Relaxed structures: Fm-3m SrF2(111) on Fm-3m CaO(100)

5 cells of SrF2(111) on 6 of CaO(100), with [1-21] along [011]; the film is strained by −0.4% and −4.2% in the plane and +2.2% along its normal. The learned potential PET-MAD placed the film on the substrate, for up to three pairs of terminations. DFT then relaxed up to 6 Å on each side of the interface, with the rest of the substrate held and the rest of the film rigid, and the same atoms of each slab alone.

The interface (48 Ca, 60 F, 48 O and 30 Sr atoms), relaxed in r2SCAN+rVV10:
186
Lattice="-6.7783 0 0 -3.3892 -10.1675 0 0 0 51.2" pbc="T T F"
Ca -8.472 -8.476 6.714
Ca -5.083 -8.476 6.714
O -6.779 -6.781 6.745
O -3.39 -6.781 6.745
Ca -8.472 -5.087 6.714
Ca -5.083 -5.087 6.714
O -6.779 -3.392 6.745
O -3.39 -3.392 6.745
Ca -5.083 -1.698 6.714
Ca -1.694 -1.698 6.714
O -3.39 -0.003 6.745
O -0.001 -0.003 6.745
O -8.474 -8.473 9.09
O -5.085 -8.473 9.09
Ca -6.778 -6.779 9.08
Ca -3.389 -6.779 9.08
O -5.085 -5.084 9.09
O -1.695 -5.084 9.09
Ca -6.778 -3.39 9.08
Ca -3.389 -3.39 9.08
O -5.085 -1.695 9.09
O -1.695 -1.695 9.09
Ca -6.778 -0.001 9.08
Ca -3.389 -0.001 9.08
Ca -8.473 -8.473 11.472
Ca -5.084 -8.473 11.472
O -6.778 -6.778 11.472
O -3.389 -6.778 11.472
Ca -5.084 -5.084 11.472
Ca -1.695 -5.084 11.472
O -6.778 -3.389 11.472
O -3.389 -3.389 11.472
Ca -5.084 -1.695 11.472
Ca -1.695 -1.695 11.472
O -3.389 0 11.472
O 0 0 11.472
O -8.473 -8.473 13.868
O -5.084 -8.473 13.868
Ca -6.778 -6.778 13.868
Ca -3.389 -6.778 13.868
O -5.084 -5.084 13.868
O -1.695 -5.084 13.868
Ca -6.778 -3.389 13.868
Ca -3.389 -3.389 13.868
O -5.084 -1.695 13.868
O -1.695 -1.695 13.868
Ca -3.389 0 13.868
Ca 0 0 13.868
Ca -8.473 -8.473 16.265
Ca -5.084 -8.473 16.265
O -6.778 -6.778 16.265
O -3.389 -6.778 16.265
Ca -5.084 -5.084 16.265
Ca -1.695 -5.084 16.265
O -6.778 -3.389 16.265
O -3.389 -3.389 16.265
Ca -5.084 -1.695 16.265
Ca -1.695 -1.695 16.265
O -3.389 0 16.265
O 0 0 16.265
O -8.473 -8.473 18.661
O -5.084 -8.473 18.661
Ca -6.778 -6.778 18.661
Ca -3.389 -6.778 18.661
O -5.084 -5.084 18.661
O -1.695 -5.084 18.661
Ca -6.778 -3.389 18.661
Ca -3.389 -3.389 18.661
O -5.084 -1.695 18.661
O -1.695 -1.695 18.661
Ca -3.389 0 18.661
Ca 0 0 18.661
Ca -8.487 -8.482 21.049
Ca -5.071 -8.475 21.042
O -3.371 -6.779 21.028
Ca -5.07 -5.082 21.041
Ca -1.708 -5.075 21.048
O -3.38 -3.379 21.049
O -6.787 -10.158 21.071
O -6.798 -6.778 21.061
O -6.787 -3.398 21.072
Ca -5.083 -1.701 21.064
Ca -1.695 -1.688 21.065
O -6.77 -0.01 21.051
O -5.066 -8.434 23.346
O -5.064 -5.118 23.341
Ca -6.773 -10.102 23.43
Ca -6.78 -6.777 23.356
Ca -3.391 -6.779 23.411
Ca -6.771 -3.455 23.426
Ca -3.388 -3.349 23.432
O -5.09 -1.747 23.432
O -1.703 -1.642 23.437
Ca -6.778 -0.043 23.433
O -8.492 -8.49 23.473
O -1.713 -5.068 23.473
F -6.536 -8.948 25.747
F -3.191 -6.795 25.744
F -6.534 -4.657 25.75
F -3.18 -2.825 25.752
F -6.567 -0.601 25.752
Sr -8.793 -8.798 26.513
Sr -2.014 -4.795 26.512
Sr -5.405 -6.801 26.623
Sr -5.408 -2.672 26.603
Sr -2.019 -0.76 26.597
F -7.682 -6.799 27.415
F -4.311 -8.83 27.467
F -4.311 -4.768 27.469
F -0.917 -2.744 27.462
F -4.306 -0.687 27.464
F -8.768 -8.818 29.071
F -5.389 -6.8 29.09
F -1.989 -4.779 29.071
F -5.382 -2.721 29.093
F -1.993 -0.71 29.091
Sr -4.269 -8.838 29.963
Sr -7.67 -6.799 29.967
Sr -4.269 -4.761 29.963
Sr -7.666 -2.743 29.971
Sr -4.276 -0.686 29.97
F -6.555 -8.833 30.842
F -3.166 -6.799 30.842
F -6.555 -4.766 30.842
F -3.166 -2.732 30.842
F -6.555 -0.699 30.842
F -4.252 -8.832 32.493
F -7.641 -6.798 32.493
F -4.252 -4.765 32.493
F -7.641 -2.731 32.493
F -4.252 -0.698 32.493
Sr -6.533 -8.832 33.371
Sr -3.144 -6.798 33.371
Sr -6.533 -4.765 33.371
Sr -3.144 -2.731 33.371
Sr -6.533 -0.698 33.371
F -8.814 -8.833 34.249
F -5.425 -6.799 34.249
F -2.036 -4.766 34.249
F -5.425 -2.732 34.249
F -2.036 -0.699 34.249
F -6.511 -8.832 35.9
F -3.122 -6.798 35.9
F -6.511 -4.765 35.9
F -3.122 -2.731 35.9
F -6.511 -0.698 35.9
Sr -8.793 -8.832 36.778
Sr -5.403 -6.798 36.778
Sr -2.014 -4.765 36.778
Sr -5.403 -2.731 36.778
Sr -2.014 -0.698 36.778
F -4.296 -8.833 37.656
F -7.685 -6.799 37.656
F -4.296 -4.766 37.656
F -7.685 -2.732 37.656
F -4.296 -0.699 37.656
F -8.771 -8.832 39.307
F -5.382 -6.798 39.307
F -1.992 -4.765 39.307
F -5.382 -2.731 39.307
F -1.992 -0.698 39.307
Sr -4.278 -8.832 40.187
Sr -7.667 -6.798 40.187
Sr -4.278 -4.765 40.187
Sr -7.667 -2.731 40.187
Sr -4.278 -0.698 40.187
F -6.554 -8.832 41.071
F -3.165 -6.798 41.071
F -6.554 -4.764 41.071
F -3.165 -2.731 41.071
F -6.554 -0.698 41.071
F -4.246 -8.834 42.691
F -7.635 -6.801 42.691
F -4.246 -4.767 42.691
F -7.635 -2.734 42.691
F -4.246 -0.7 42.691
Sr -6.526 -8.836 43.579
Sr -3.137 -6.802 43.579
Sr -6.526 -4.769 43.579
Sr -3.137 -2.735 43.579
Sr -6.526 -0.702 43.579
F -8.798 -8.832 44.451
F -5.408 -6.799 44.451
F -2.019 -4.765 44.451
F -5.408 -2.732 44.451
F -2.019 -0.698 44.451

The strained slab of Fm-3m SrF2(111) alone (60 F and 30 Sr atoms), relaxed in r2SCAN+rVV10:
90
Lattice="-6.7783 0 0 -3.3892 -10.1675 0 0 0 32" pbc="T T F"
F -6.532 -8.835 6.627
F -3.142 -6.801 6.625
F -6.53 -4.768 6.624
F -3.142 -2.735 6.626
F -6.531 -0.702 6.622
Sr -8.806 -8.835 7.498
Sr -5.416 -6.802 7.498
Sr -2.026 -4.768 7.499
Sr -5.416 -2.735 7.499
Sr -2.026 -0.702 7.499
F -4.306 -8.835 8.385
F -7.696 -6.802 8.387
F -4.306 -4.769 8.386
F -0.916 -2.735 8.387
F -4.305 -0.7 8.386
F -8.775 -8.834 10.003
F -5.386 -6.801 10.003
F -1.998 -4.767 10.004
F -5.387 -2.733 10.004
F -1.997 -0.7 10.004
Sr -4.278 -8.833 10.888
Sr -7.668 -6.799 10.886
Sr -4.279 -4.766 10.887
Sr -7.668 -2.733 10.888
Sr -4.279 -0.7 10.887
F -6.56 -8.833 11.768
F -3.171 -6.8 11.768
F -6.56 -4.766 11.768
F -3.171 -2.733 11.768
F -6.56 -0.699 11.768
F -4.257 -8.832 13.419
F -7.647 -6.799 13.419
F -4.257 -4.765 13.419
F -7.647 -2.732 13.419
F -4.257 -0.698 13.419
Sr -6.538 -8.832 14.297
Sr -3.149 -6.799 14.297
Sr -6.538 -4.765 14.297
Sr -3.149 -2.732 14.297
Sr -6.538 -0.698 14.297
F -8.82 -8.833 15.175
F -5.431 -6.8 15.175
F -2.041 -4.766 15.175
F -5.431 -2.733 15.175
F -2.041 -0.699 15.175
F -6.517 -8.832 16.826
F -3.128 -6.799 16.826
F -6.517 -4.765 16.826
F -3.128 -2.732 16.826
F -6.517 -0.698 16.826
Sr -8.798 -8.832 17.704
Sr -5.409 -6.799 17.704
Sr -2.02 -4.765 17.704
Sr -5.409 -2.732 17.704
Sr -2.019 -0.698 17.704
F -4.301 -8.833 18.582
F -7.69 -6.8 18.582
F -4.301 -4.766 18.582
F -0.912 -2.733 18.582
F -4.301 -0.699 18.582
F -8.776 -8.832 20.233
F -5.387 -6.799 20.233
F -1.998 -4.765 20.233
F -5.387 -2.732 20.233
F -1.998 -0.698 20.233
Sr -4.284 -8.832 21.113
Sr -7.673 -6.799 21.113
Sr -4.284 -4.765 21.113
Sr -7.673 -2.732 21.113
Sr -4.283 -0.698 21.113
F -6.56 -8.832 21.997
F -3.171 -6.799 21.997
F -6.56 -4.765 21.997
F -3.171 -2.732 21.997
F -6.56 -0.698 21.997
F -4.251 -8.835 23.617
F -7.64 -6.801 23.617
F -4.251 -4.768 23.617
F -7.64 -2.734 23.617
F -4.251 -0.701 23.617
Sr -6.531 -8.836 24.506
Sr -3.142 -6.803 24.506
Sr -6.531 -4.769 24.506
Sr -3.142 -2.736 24.506
Sr -6.531 -0.702 24.506
F -8.803 -8.833 25.378
F -5.414 -6.799 25.378
F -2.025 -4.766 25.378
F -5.414 -2.732 25.378
F -2.025 -0.699 25.378
